Relaxed surfaces of LuTaO4 (P2/c)

Miller indices refer to the conventional cell with roughly a = 5.0 Å, b = 5.4 Å, c = 5.2 Å, beta = 95.6°. A slab's termination, or an adsorbate's site, needn't be the most stable one. Unless it was free, the lattice is the bulk crystal's, which may come from another functional.

A (010) slab with H added as an adsorbate (1 H, 4 Lu, 16 O and 4 Ta atoms, net moment 1 μB), relaxed in r2SCAN with the first 8 atoms held:
25
Lattice="5.0541 0 0 -0.5505 5.2032 0 0 0 25.1903" pbc="T T F"
O 1.114 2.801 6.369
O 3.111 5.006 6.368
Lu 4.915 1.302 7.313
Ta 2.113 3.904 7.45
O 3.455 2.636 8.185
O 0.771 5.171 8.184
O 3.701 0.01 9.034
O 1.076 2.594 9.034
Ta 2.387 1.299 9.703
Lu -0.413 3.907 10.071
O 1.218 0.478 10.909
O 3.538 2.165 10.868
O 3.279 4.775 11.701
O 0.799 3.111 11.89
Lu 4.867 1.308 12.638
Ta 2.092 4.023 12.898
O 3.043 2.561 13.627
O 0.749 5.161 13.751
O 3.733 0.112 14.253
O 0.608 2.392 14.857
Ta 2.53 1.284 15.366
H 0.077 1.882 15.503
Lu 4.523 4.24 15.536
O 3.293 2.665 16.314
O 1.405 0.297 16.454

A (010) slab with H added as an adsorbate (1 H, 4 Lu, 16 O and 4 Ta atoms, net moment 1 μB), relaxed in r2SCAN with the first 8 atoms held:
25
Lattice="5.0541 0 0 -0.5505 5.2032 0 0 0 25.1903" pbc="T T F"
O 1.114 2.801 6.369
O 3.111 5.006 6.368
Lu 4.915 1.302 7.313
Ta 2.113 3.904 7.45
O 3.455 2.636 8.185
O 0.771 5.171 8.184
O 3.701 0.01 9.034
O 1.076 2.594 9.034
Ta 2.381 1.295 9.69
Lu 4.633 3.904 10.093
O 1.191 0.481 10.861
O 3.558 2.128 10.87
O 3.3 4.704 11.792
O 0.901 3.101 11.903
Lu 4.856 1.294 12.563
Ta 2.127 3.932 13.049
O 1.395 0.15 13.665
O 3.493 2.668 13.723
O 3.771 0.106 14.37
O 1.219 2.908 14.679
Ta 2.359 1.302 15.182
Lu -0.402 4.08 15.349
O 1.267 0.407 16.362
O 3.457 2.619 16.482
H 3.831 2.149 17.232

A (010) slab (4 Lu, 16 O and 4 Ta atoms), relaxed in r2SCAN with the first 8 atoms held:
24
Lattice="5.0541 0 0 -0.5505 5.2032 0 0 0 25.1903" pbc="T T F"
O 1.114 2.801 6.369
O 3.111 5.006 6.368
Lu 4.915 1.302 7.313
Ta 2.113 3.904 7.45
O 3.455 2.636 8.185
O 0.771 5.171 8.184
O 3.701 0.01 9.034
O 1.076 2.594 9.034
Ta 2.387 1.301 9.699
Lu 4.639 3.903 10.078
O 1.203 0.469 10.868
O 3.57 2.135 10.868
O 0.926 3.072 11.825
O 3.295 4.736 11.824
Lu 4.912 1.303 12.613
Ta 2.111 3.905 12.993
O 3.424 2.612 13.659
O 0.798 5.198 13.658
O 3.726 0.033 14.506
O 1.044 2.57 14.507
Ta 2.383 1.299 15.242
Lu 4.634 3.899 15.379
O 1.385 0.195 16.322
O 3.382 2.401 16.323
